Relaxed structures: Im-3m Li(100) on C2 Ni5Ge3(110)

6 cells of Li(100) on 2 of Ni5Ge3(110), with [001] along [1-12]; the film is strained by +2.3% and −3.9% in the plane and +1.0% along its normal. The learned potential PET-MAD placed the film on the substrate, for up to three pairs of terminations. DFT then relaxed up to 6 Å on each side of the interface, with the rest of the substrate held and the rest of the film rigid, and the same atoms of each slab alone.

The interface (36 Ge, 42 Li and 60 Ni atoms), relaxed in r2SCAN+rVV10:
138
Lattice="3.5358 5.6664 0 -9.0357 5.6664 0 0 0 40.32" pbc="T T F"
Ge -6.106 4.754 7.029
Ge 0.179 4.754 7.029
Ge -3.078 5.782 7.208
Ge 3.208 5.782 7.208
Ni -0.149 2.461 7.603
Ni -2.899 8.127 7.603
Ni -4.112 3.69 7.757
Ni 2.173 3.69 7.757
Ni -7.157 6.712 8.07
Ni -0.871 6.712 8.07
Ge -2.341 2.1 8.394
Ni -1.665 4.357 8.446
Ge -5.091 7.766 8.394
Ni -4.415 10.023 8.446
Ni -5.511 5.196 9.287
Ni 0.775 5.196 9.287
Ni -0.379 0.783 9.488
Ni -3.129 6.449 9.488
Ge 0.897 2.823 9.675
Ge -1.853 8.49 9.675
Ni -3.424 4.081 10.201
Ni -6.174 9.747 10.201
Ni -6.202 7.243 10.469
Ni 0.083 7.243 10.469
Ge -7.568 5.301 10.582
Ge -1.282 5.301 10.582
Ni -1.249 2.935 10.773
Ni -3.999 8.601 10.773
Ge -4.417 5.865 11.349
Ge 1.869 5.865 11.349
Ni 0.582 1.571 11.777
Ni -2.168 7.237 11.777
Ge -3.405 3.053 12.25
Ge -6.155 8.72 12.25
Ni -6.547 5.952 12.703
Ni -0.261 5.952 12.703
Ge -0.262 3.592 12.954
Ge -3.012 9.258 12.954
Ni -1.575 1.679 13.089
Ni -4.325 7.345 13.089
Ni -4.453 4.846 13.505
Ni 1.833 4.846 13.505
Ge -8.643 5.981 13.906
Ge -2.357 5.981 13.906
Ni -7.503 8.018 14.012
Ni -1.217 8.018 14.012
Ni -2.563 3.553 14.484
Ni -5.313 9.219 14.484
Ni -6.675 4.782 14.95
Ni -0.389 4.782 14.95
Ge -5.5 6.806 15.042
Ge 0.786 6.806 15.042
Ni -0.662 2.285 15.479
Ni -3.411 7.951 15.479
Ni -3.497 5.452 15.875
Ni 2.789 5.452 15.875
Ge -4.845 3.559 15.997
Ge 1.441 3.559 15.997
Ni -7.588 6.867 16.266
Ni -1.302 6.867 16.266
Ge -1.702 4.062 16.727
Ge -4.452 9.728 16.727
Ni 0.594 5.53 17.14
Ni -5.669 5.557 17.153
Ge -0.647 1.363 17.589
Ge -3.443 7.019 17.607
Ni -3.836 4.193 18.129
Ni 2.485 4.177 18.092
Ni -7.845 5.571 18.414
Ni -1.594 5.581 18.401
Ge -6.578 7.516 18.441
Ge -0.314 7.525 18.462
Ni -1.762 3.144 19.001
Ni -4.504 8.815 19.076
Ge 0.395 4.26 19.296
Ni 1.588 6.284 19.284
Ge -5.914 4.284 19.366
Ni -4.726 6.324 19.372
Ni 0.234 1.81 19.728
Ni -2.524 7.465 19.737
Ge -2.699 5.068 20.398
Ge -5.463 10.746 20.372
Ni -6.848 8.71 20.502
Ni -4.161 3.053 20.568
Ni -0.547 6.144 20.632
Ni -6.873 6.15 20.712
Ge -2.093 1.981 21.182
Ni -0.458 3.636 21.355
Ge -4.804 7.599 21.404
Ni -3.103 9.225 21.467
Ni -4.758 5.283 21.626
Ni 1.532 5.35 21.607
Li -2.295 6.896 22.216
Li 0.142 1.158 22.275
Ni -2.689 3.938 22.422
Ni -5.431 9.639 22.384
Ge 1.375 3.383 22.797
Ge -4.866 3.452 23.151
Li -6.915 5.229 23.202
Li -0.614 5.048 23.319
Li 0.757 7.275 23.477
Li -6.083 7.438 23.7
Li -3.994 5.782 23.888
Li -3.757 8.634 24.087
Li 2.376 5.147 24.353
Li -0.116 2.515 24.625
Li -2.732 3.961 25.048
Li -1.374 7.325 25.119
Li -5.458 4.226 26.04
Li -8.063 5.771 26.138
Li -6.37 8.576 26.182
Li -0.295 4.873 26.372
Li -2.109 1.701 26.515
Li -3.675 6.74 26.536
Li 0.194 2.447 28.123
Li -2.818 4.336 28.123
Li 1.962 5.28 28.123
Li -5.83 6.225 28.123
Li -1.05 7.169 28.123
Li -4.062 9.058 28.123
Li -2.197 1.978 29.825
Li -5.209 3.866 29.825
Li -0.429 4.811 29.825
Li -8.221 5.755 29.825
Li -3.441 6.7 29.825
Li -6.453 8.588 29.825
Li 0.193 2.452 31.523
Li -2.818 4.341 31.523
Li 1.961 5.286 31.523
Li -5.83 6.23 31.523
Li -1.051 7.174 31.523
Li -4.062 9.063 31.523
Li -2.198 1.981 33.392
Li -5.21 3.87 33.392
Li -0.43 4.814 33.392
Li -8.222 5.758 33.392
Li -3.442 6.703 33.392
Li -6.454 8.592 33.392

The slab of C2 Ni5Ge3(110) alone (36 Ge and 60 Ni atoms), relaxed in r2SCAN+rVV10:
96
Lattice="3.5358 5.6664 0 -9.0357 5.6664 0 0 0 28.8" pbc="T T F"
Ge -6.106 4.754 6.751
Ge 0.179 4.754 6.751
Ge -3.078 5.782 6.931
Ge 3.208 5.782 6.931
Ni -0.149 2.461 7.326
Ni -2.899 8.127 7.326
Ni -4.112 3.69 7.48
Ni 2.173 3.69 7.48
Ni -7.157 6.712 7.792
Ni -0.871 6.712 7.792
Ge -2.341 2.1 8.116
Ge -5.091 7.766 8.116
Ni -1.665 4.357 8.168
Ni -4.415 10.023 8.168
Ni -5.511 5.196 9.009
Ni 0.775 5.196 9.009
Ni -0.379 0.783 9.21
Ni -3.129 6.449 9.21
Ge 0.897 2.823 9.398
Ge -1.853 8.49 9.398
Ni -3.424 4.081 9.924
Ni -6.174 9.747 9.924
Ni -6.202 7.243 10.192
Ni 0.083 7.243 10.192
Ge -7.568 5.301 10.305
Ge -1.282 5.301 10.305
Ni -1.249 2.935 10.495
Ni -3.999 8.601 10.495
Ge -4.417 5.865 11.071
Ge 1.869 5.865 11.071
Ni 0.582 1.571 11.499
Ni -2.168 7.237 11.499
Ge -3.405 3.053 11.973
Ge -6.155 8.72 11.973
Ni -6.547 5.952 12.425
Ni -0.261 5.952 12.425
Ge -0.262 3.592 12.677
Ge -3.012 9.258 12.677
Ni -1.575 1.679 12.812
Ni -4.325 7.345 12.812
Ni -4.453 4.846 13.228
Ni 1.833 4.846 13.228
Ge -8.643 5.981 13.628
Ge -2.357 5.981 13.628
Ni -7.503 8.018 13.735
Ni -1.217 8.018 13.735
Ni -2.563 3.553 14.207
Ni -5.313 9.219 14.207
Ni -6.675 4.782 14.672
Ni -0.389 4.782 14.672
Ge -5.5 6.806 14.765
Ge 0.786 6.806 14.765
Ni -0.662 2.285 15.201
Ni -3.411 7.951 15.201
Ni -3.497 5.452 15.598
Ni 2.789 5.452 15.598
Ge -4.845 3.559 15.72
Ge 1.441 3.559 15.72
Ni -7.588 6.867 15.989
Ni -1.302 6.867 15.989
Ge -1.702 4.062 16.45
Ge -4.452 9.728 16.45
Ni -5.737 5.453 16.887
Ni 0.549 5.453 16.887
Ge -0.6 1.253 17.398
Ge -3.349 6.919 17.398
Ni -3.752 4.24 17.772
Ni 2.534 4.24 17.772
Ge -6.529 7.486 17.982
Ge -0.243 7.486 17.982
Ni -7.851 5.558 18.322
Ni -1.566 5.558 18.322
Ni -1.646 3.063 18.579
Ni -4.396 8.73 18.579
Ge -5.858 4.169 19.05
Ge 0.428 4.169 19.05
Ni -4.815 6.289 19.071
Ni 1.47 6.289 19.071
Ni 0.159 1.736 19.713
Ni -2.591 7.402 19.713
Ni -3.859 2.996 19.884
Ni -6.609 8.662 19.884
Ge -2.644 5.062 20.437
Ge -5.394 10.728 20.437
Ni -6.89 6.247 20.655
Ni -0.604 6.247 20.655
Ni -0.766 3.657 21.048
Ni -3.516 9.323 21.048
Ge -1.969 1.604 21.209
Ni -4.885 4.908 21.158
Ni 1.4 4.908 21.158
Ge -4.719 7.27 21.209
Ge 1.14 2.525 21.854
Ge -1.61 8.191 21.854
Ni -3.027 3.433 22.089
Ni -5.777 9.099 22.089

The strained slab of Im-3m Li(100) alone (42 Li atoms), relaxed in r2SCAN+rVV10:
42
Lattice="3.5358 5.6664 0 -9.0357 5.6664 0 0 0 24" pbc="T T F"
Li -2.152 1.954 6.731
Li -5.164 3.843 6.731
Li -0.384 4.788 6.731
Li -8.176 5.732 6.731
Li -3.396 6.676 6.731
Li -6.408 8.565 6.731
Li 0.239 2.425 8.6
Li -2.773 4.314 8.6
Li 2.007 5.259 8.6
Li -5.784 6.203 8.6
Li -1.005 7.147 8.6
Li -4.017 9.036 8.6
Li -2.151 1.951 10.299
Li -5.163 3.839 10.299
Li -0.383 4.784 10.299
Li -8.175 5.728 10.299
Li -3.395 6.672 10.299
Li -6.407 8.561 10.299
Li 0.24 2.42 12.001
Li -2.772 4.309 12.001
Li 2.008 5.254 12.001
Li -5.784 6.198 12.001
Li -1.004 7.142 12.001
Li -4.016 9.031 12.001
Li -2.151 1.951 13.702
Li -5.163 3.84 13.702
Li -0.383 4.784 13.702
Li -8.175 5.728 13.702
Li -3.395 6.673 13.702
Li -6.407 8.562 13.702
Li 0.239 2.426 15.4
Li -2.773 4.314 15.4
Li 2.007 5.259 15.4
Li -5.784 6.203 15.4
Li -1.005 7.147 15.4
Li -4.017 9.036 15.4
Li -2.152 1.954 17.269
Li -5.164 3.843 17.269
Li -0.384 4.787 17.269
Li -8.176 5.731 17.269
Li -3.396 6.676 17.269
Li -6.408 8.565 17.269

The interface (36 Ge, 42 Li and 60 Ni atoms), relaxed in r2SCAN+rVV10:
138
Lattice="3.5358 5.6664 0 -9.0357 5.6664 0 0 0 40.32" pbc="T T F"
Ni -0.157 2.107 7.101
Ni -2.907 7.773 7.101
Ge -3.079 5.367 7.192
Ge 3.206 5.367 7.192
Ni -4.048 3.28 7.463
Ni -6.798 8.947 7.463
Ge -2.395 1.733 7.692
Ge -5.145 7.4 7.692
Ni -7.358 6.477 7.911
Ni -1.072 6.477 7.911
Ni -1.405 3.935 8.151
Ni -4.155 9.601 8.151
Ni -5.409 5.171 8.636
Ni 0.877 5.171 8.636
Ni -0.598 0.942 9.233
Ge 0.746 2.885 9.176
Ni -3.347 6.609 9.233
Ge -2.004 8.551 9.176
Ni -3.414 4.127 9.744
Ni -6.164 9.793 9.744
Ni -6.109 7.27 9.944
Ni 0.177 7.27 9.944
Ge -7.587 5.381 10.075
Ge -1.301 5.381 10.075
Ni -1.302 3.044 10.517
Ni -4.052 8.71 10.517
Ge -4.54 5.772 10.945
Ge 1.746 5.772 10.945
Ni 0.668 1.676 11.303
Ni -2.082 7.342 11.303
Ge -3.424 3.027 11.809
Ge -6.173 8.694 11.809
Ni -6.547 5.952 12.271
Ni -0.261 5.952 12.271
Ge -0.262 3.592 12.522
Ge -3.012 9.258 12.522
Ni -1.575 1.679 12.657
Ni -4.325 7.345 12.657
Ni -4.453 4.846 13.073
Ni 1.833 4.846 13.073
Ge -8.643 5.981 13.474
Ge -2.357 5.981 13.474
Ni -7.503 8.018 13.581
Ni -1.217 8.018 13.581
Ni -2.563 3.553 14.052
Ni -5.313 9.219 14.052
Ni -6.675 4.782 14.518
Ni -0.389 4.782 14.518
Ge -5.5 6.806 14.61
Ge 0.786 6.806 14.61
Ni -0.662 2.285 15.046
Ni -3.411 7.951 15.046
Ni -3.497 5.452 15.443
Ni 2.789 5.452 15.443
Ge -4.845 3.559 15.565
Ge 1.441 3.559 15.565
Ni -7.588 6.867 15.834
Ni -1.302 6.867 15.834
Ge -1.702 4.062 16.295
Ge -4.452 9.728 16.295
Ni -5.687 5.529 16.732
Ni 0.599 5.529 16.732
Ge -0.654 1.308 17.2
Ge -3.43 6.992 17.184
Ni -3.821 4.198 17.69
Ni 2.486 4.234 17.674
Ge -6.595 7.558 17.926
Ni -7.806 5.587 18.05
Ni -1.516 5.566 17.999
Ge -0.322 7.538 17.989
Ni -1.75 3.099 18.494
Ni -4.48 8.803 18.561
Ge -5.89 4.26 18.922
Ni -4.808 6.319 18.909
Ni 1.478 6.283 18.897
Ge 0.35 4.225 19.018
Ni -2.473 7.473 19.289
Ni 0.236 1.816 19.364
Ge -2.843 5.067 19.811
Ni -6.741 8.751 19.953
Ge -5.525 10.787 19.963
Ni -4.018 2.941 20.169
Ni -0.671 5.961 20.387
Ni -6.944 6.149 20.475
Ge -1.859 1.997 20.748
Ge -4.656 7.621 20.82
Ni -2.986 9.211 21.021
Ni -4.708 5.304 21.225
Ni 1.516 5.317 21.228
Ni -0.068 3.41 21.315
Li -2.424 6.778 21.832
Ni -2.467 4.048 21.855
Ni -5.373 9.561 21.968
Ge -7.212 7.992 22.108
Li -0.175 0.822 22.392
Ge -4.672 3.37 22.54
Ge -6.97 5.177 22.697
Ge -0.606 5.217 22.748
Li 0.682 7.34 22.933
Li -5.096 6.678 23.25
Li -3.551 8.505 23.428
Li 1.689 4.306 23.468
Li -3.106 4.889 24.103
Li -0.763 3.062 24.175
Li -1.502 7.396 24.545
Li -7.191 7.196 24.62
Li -5.098 10.162 24.708
Li 0.738 5.846 25.135
Li -5.814 4.629 25.589
Li -4.288 7.386 26.198
Li -0.365 0.967 26.426
Li -3.13 2.773 26.402
Li 1.579 3.584 26.546
Li -1.544 5.382 26.507
Li -0.806 3.174 28.086
Li -3.818 5.063 28.086
Li 0.962 6.007 28.086
Li -6.83 6.952 28.086
Li -2.05 7.896 28.086
Li -5.062 9.785 28.086
Li -0.185 0.816 29.788
Li -3.197 2.705 29.788
Li 1.583 3.649 29.788
Li -6.209 4.593 29.788
Li -1.429 5.538 29.788
Li -4.441 7.427 29.788
Li -0.806 3.179 31.486
Li -3.818 5.068 31.486
Li 0.962 6.013 31.486
Li -6.83 6.957 31.486
Li -2.05 7.901 31.486
Li -5.062 9.79 31.486
Li -0.186 0.819 33.355
Li -3.198 2.708 33.355
Li 1.582 3.652 33.355
Li -6.21 4.597 33.355
Li -1.43 5.541 33.355
Li -4.442 7.43 33.355

The slab of C2 Ni5Ge3(110) alone (36 Ge and 60 Ni atoms), relaxed in r2SCAN+rVV10:
96
Lattice="3.5358 5.6664 0 -9.0357 5.6664 0 0 0 28.8" pbc="T T F"
Ni -0.157 2.107 6.757
Ge -3.079 5.367 6.847
Ge 3.206 5.367 6.847
Ni -2.907 7.773 6.757
Ni -4.048 3.28 7.119
Ni -6.798 8.947 7.119
Ge -2.395 1.733 7.347
Ge -5.145 7.4 7.347
Ni -7.358 6.477 7.567
Ni -1.072 6.477 7.567
Ni -1.405 3.935 7.806
Ni -4.155 9.601 7.806
Ni -5.409 5.171 8.291
Ni 0.877 5.171 8.291
Ge 0.746 2.885 8.832
Ge -2.004 8.551 8.832
Ni -0.598 0.942 8.888
Ni -3.347 6.609 8.888
Ni -3.414 4.127 9.4
Ni -6.164 9.793 9.4
Ni -6.109 7.27 9.599
Ni 0.177 7.27 9.599
Ge -7.587 5.381 9.731
Ge -1.301 5.381 9.731
Ni -1.302 3.044 10.172
Ni -4.052 8.71 10.172
Ge -4.54 5.772 10.6
Ge 1.746 5.772 10.6
Ni 0.668 1.676 10.959
Ni -2.082 7.342 10.959
Ge -3.424 3.027 11.464
Ge -6.173 8.694 11.464
Ni -6.547 5.952 11.926
Ni -0.261 5.952 11.926
Ge -0.262 3.592 12.178
Ge -3.012 9.258 12.178
Ni -1.575 1.679 12.312
Ni -4.325 7.345 12.312
Ni -4.453 4.846 12.729
Ni 1.833 4.846 12.729
Ge -8.643 5.981 13.129
Ge -2.357 5.981 13.129
Ni -7.503 8.018 13.236
Ni -1.217 8.018 13.236
Ni -2.563 3.553 13.708
Ni -5.313 9.219 13.708
Ni -6.675 4.782 14.173
Ni -0.389 4.782 14.173
Ge -5.5 6.806 14.265
Ge 0.786 6.806 14.265
Ni -0.662 2.285 14.702
Ni -3.411 7.951 14.702
Ni -3.497 5.452 15.099
Ni 2.789 5.452 15.099
Ge -4.845 3.559 15.221
Ge 1.441 3.559 15.221
Ni -7.588 6.867 15.49
Ni -1.302 6.867 15.49
Ge -1.702 4.062 15.951
Ge -4.452 9.728 15.951
Ni -5.687 5.529 16.387
Ni 0.599 5.529 16.387
Ge -0.631 1.32 16.882
Ge -3.382 6.987 16.882
Ni -3.786 4.229 17.311
Ni 2.5 4.23 17.311
Ge -6.528 7.516 17.493
Ge -0.242 7.515 17.493
Ni -7.861 5.612 17.689
Ni -1.579 5.613 17.687
Ni -1.649 3.131 18.15
Ni -4.4 8.796 18.15
Ge -5.872 4.218 18.616
Ge 0.414 4.219 18.614
Ni -4.789 6.327 18.594
Ni 1.498 6.328 18.594
Ni 0.167 1.757 19.206
Ni -2.584 7.423 19.208
Ni -3.911 2.932 19.466
Ni -6.662 8.6 19.465
Ge -2.753 5.002 19.621
Ge -5.503 10.668 19.622
Ni -6.91 6.141 20.047
Ni -0.623 6.139 20.042
Ge -2.008 1.696 20.725
Ni -0.649 3.638 20.7
Ni -4.832 4.996 20.734
Ni 1.454 4.997 20.735
Ge -4.758 7.362 20.724
Ni -3.401 9.305 20.703
Ge 1.22 2.453 21.492
Ge -1.529 8.122 21.492
Ni -2.98 3.619 21.606
Ni -5.733 9.283 21.607
Ge -7.862 5.404 22.079
Ge -1.57 5.404 22.077

The interface (36 Ge, 42 Li and 60 Ni atoms), relaxed in r2SCAN+rVV10:
138
Lattice="3.5358 5.6664 0 -9.0357 5.6664 0 0 0 40.32" pbc="T T F"
Ni -2.09 3.666 6.81
Ni -4.84 9.333 6.81
Ge -6.251 4.542 7.082
Ge 0.035 4.542 7.082
Ni -0.252 2.197 7.716
Ge -3.168 5.505 7.674
Ge 3.118 5.505 7.674
Ni -3.002 7.863 7.716
Ni -4.326 3.446 7.871
Ni 1.96 3.446 7.871
Ni -7.287 6.518 8.256
Ni -1.001 6.518 8.256
Ge -2.478 2.008 8.462
Ge -5.228 7.674 8.462
Ni -1.32 4.093 9.011
Ni -4.07 9.76 9.011
Ni -5.319 5.335 9.212
Ni 0.967 5.335 9.212
Ni -0.367 0.827 9.806
Ge 0.742 2.911 9.844
Ni -3.117 6.494 9.806
Ge -2.008 8.577 9.844
Ni -3.487 4.056 10.342
Ni -6.237 9.722 10.342
Ni -6.262 7.236 10.586
Ni 0.024 7.236 10.586
Ge -7.603 5.322 10.886
Ge -1.317 5.322 10.886
Ni -1.344 2.914 11.137
Ni -4.094 8.58 11.137
Ge -4.512 5.849 11.525
Ge 1.774 5.849 11.525
Ni 0.599 1.617 11.983
Ni -2.151 7.283 11.983
Ge -3.405 3.053 12.458
Ge -6.155 8.72 12.458
Ni -6.547 5.952 12.91
Ni -0.261 5.952 12.91
Ge -0.262 3.592 13.162
Ge -3.012 9.258 13.162
Ni -1.575 1.679 13.296
Ni -4.325 7.345 13.296
Ni -4.453 4.846 13.713
Ni 1.833 4.846 13.713
Ge -8.643 5.981 14.113
Ge -2.357 5.981 14.113
Ni -7.503 8.018 14.22
Ni -1.217 8.018 14.22
Ni -2.563 3.553 14.692
Ni -5.313 9.219 14.692
Ni -6.675 4.782 15.157
Ni -0.389 4.782 15.157
Ge -5.5 6.806 15.249
Ge 0.786 6.806 15.249
Ni -0.662 2.285 15.686
Ni -3.411 7.951 15.686
Ni -3.497 5.452 16.083
Ni 2.789 5.452 16.083
Ge -4.845 3.559 16.205
Ge 1.441 3.559 16.205
Ni -7.588 6.867 16.474
Ni -1.302 6.867 16.474
Ge -1.737 4.035 16.896
Ge -4.486 9.712 16.891
Ni -5.665 5.573 17.395
Ni 0.614 5.564 17.392
Ge -0.684 1.297 17.837
Ge -3.45 6.943 17.843
Ni -3.876 4.179 18.413
Ni 2.414 4.177 18.388
Ni -7.956 5.561 18.619
Ni -1.671 5.551 18.604
Ge -6.598 7.468 18.578
Ge -0.288 7.467 18.58
Ni -1.684 3.071 19.008
Ni -4.457 8.729 18.986
Ge -6.028 4.303 19.499
Ge 0.311 4.272 19.53
Ni 1.596 6.348 19.699
Ni -4.719 6.37 19.726
Ni -2.374 7.594 19.915
Ni 0.355 1.885 19.988
Ge -5.549 10.604 20.617
Ni -3.514 2.773 20.669
Ge -2.75 5.005 20.678
Ni -6.309 8.411 20.66
Ni -0.679 6.064 20.876
Ni -7.035 5.992 21.046
Ni -3.813 8.988 21.437
Ni -0.999 3.429 21.473
Ni -4.901 4.658 21.529
Ni 1.339 4.757 21.673
Ge -2.161 1.394 22.007
Ge -5.014 6.942 22.067
Ge -1.751 8.048 22.247
Ge 1.063 2.479 22.278
Li 0.092 0.366 22.97
Li -3.073 3.532 23.039
Li -5.833 9.263 23.005
Li -1.186 5.619 23.149
Li -6.432 4.803 23.342
Li -3.694 7.996 23.896
Li -0.593 2.912 24.165
Li 1.286 5.712 24.374
Li -4.032 5.455 24.533
Li -6.775 7.229 24.651
Li -1.381 7.993 24.941
Li -4.893 10.033 25.527
Li -1.352 5.453 26.373
Li -2.732 2.833 26.462
Li -0.126 1.07 26.584
Li 1.53 3.752 26.572
Li -5.919 4.657 26.627
Li -4.276 7.468 26.703
Li -0.645 3.263 28.387
Li -3.657 5.152 28.387
Li 1.123 6.097 28.387
Li -6.669 7.041 28.387
Li -1.889 7.985 28.387
Li -4.901 9.874 28.387
Li -0.024 0.905 30.088
Li -3.036 2.794 30.088
Li 1.744 3.738 30.088
Li -6.048 4.683 30.088
Li -1.268 5.627 30.088
Li -4.28 7.516 30.088
Li -0.646 3.269 31.786
Li -3.657 5.157 31.786
Li 1.122 6.102 31.786
Li -6.669 7.046 31.786
Li -1.89 7.991 31.786
Li -4.901 9.879 31.786
Li -0.025 0.908 33.655
Li -3.037 2.797 33.655
Li 1.743 3.741 33.655
Li -6.049 4.686 33.655
Li -1.269 5.63 33.655
Li -4.281 7.519 33.655

The slab of C2 Ni5Ge3(110) alone (36 Ge and 60 Ni atoms), relaxed in r2SCAN+rVV10:
96
Lattice="3.5358 5.6664 0 -9.0357 5.6664 0 0 0 28.8" pbc="T T F"
Ni -2.09 3.666 6.739
Ni -4.84 9.333 6.739
Ge -6.251 4.542 7.011
Ge 0.035 4.542 7.011
Ni -0.252 2.197 7.645
Ge -3.168 5.505 7.603
Ge 3.118 5.505 7.603
Ni -3.002 7.863 7.645
Ni -4.326 3.446 7.8
Ni 1.96 3.446 7.8
Ni -7.287 6.518 8.185
Ni -1.001 6.518 8.185
Ge -2.478 2.008 8.391
Ge -5.228 7.674 8.391
Ni -1.32 4.093 8.94
Ni -4.07 9.76 8.94
Ni -5.319 5.335 9.141
Ni 0.967 5.335 9.141
Ni -0.367 0.827 9.735
Ni -3.117 6.494 9.735
Ge 0.742 2.911 9.773
Ge -2.008 8.577 9.773
Ni -3.487 4.056 10.272
Ni -6.237 9.722 10.272
Ni -6.262 7.236 10.516
Ni 0.024 7.236 10.516
Ge -7.603 5.322 10.815
Ge -1.317 5.322 10.815
Ni -1.344 2.914 11.066
Ni -4.094 8.58 11.066
Ge -4.512 5.849 11.454
Ge 1.774 5.849 11.454
Ni 0.599 1.617 11.912
Ni -2.151 7.283 11.912
Ge -3.405 3.053 12.387
Ge -6.155 8.72 12.387
Ni -6.547 5.952 12.839
Ni -0.261 5.952 12.839
Ge -0.262 3.592 13.091
Ge -3.012 9.258 13.091
Ni -1.575 1.679 13.226
Ni -4.325 7.345 13.226
Ni -4.453 4.846 13.642
Ni 1.833 4.846 13.642
Ge -8.643 5.981 14.042
Ge -2.357 5.981 14.042
Ni -7.503 8.018 14.149
Ni -1.217 8.018 14.149
Ni -2.563 3.553 14.621
Ni -5.313 9.219 14.621
Ni -6.675 4.782 15.087
Ni -0.389 4.782 15.087
Ge -5.5 6.806 15.179
Ge 0.786 6.806 15.179
Ni -0.662 2.285 15.615
Ni -3.411 7.951 15.615
Ni -3.497 5.452 16.012
Ni 2.789 5.452 16.012
Ge -4.845 3.559 16.134
Ge 1.441 3.559 16.134
Ni -7.588 6.867 16.403
Ni -1.302 6.867 16.403
Ge -1.731 4.07 16.829
Ge -4.481 9.736 16.829
Ni -5.669 5.568 17.32
Ni 0.617 5.569 17.32
Ge -0.683 1.261 17.76
Ge -3.433 6.927 17.76
Ni -3.847 4.2 18.335
Ni 2.439 4.2 18.335
Ge -6.56 7.496 18.522
Ge -0.274 7.496 18.522
Ni -7.923 5.559 18.598
Ni -1.638 5.559 18.598
Ni -1.656 3.07 18.9
Ni -4.406 8.736 18.9
Ge -5.985 4.312 19.432
Ge 0.301 4.312 19.433
Ni -4.719 6.369 19.624
Ni 1.568 6.37 19.625
Ni 0.406 1.922 19.817
Ni -2.344 7.587 19.817
Ni -3.435 2.783 20.636
Ni -6.185 8.45 20.635
Ge -2.756 5.026 20.689
Ge -5.506 10.693 20.689
Ni -6.979 6.089 21.001
Ni -0.693 6.089 21.001
Ni -0.983 3.419 21.326
Ni -3.733 9.086 21.326
Ni -4.953 4.677 21.501
Ni 1.333 4.677 21.501
Ge -2.046 1.355 21.92
Ge -4.796 7.021 21.919
Ge 1.022 2.386 22.069
Ge -1.728 8.052 22.068
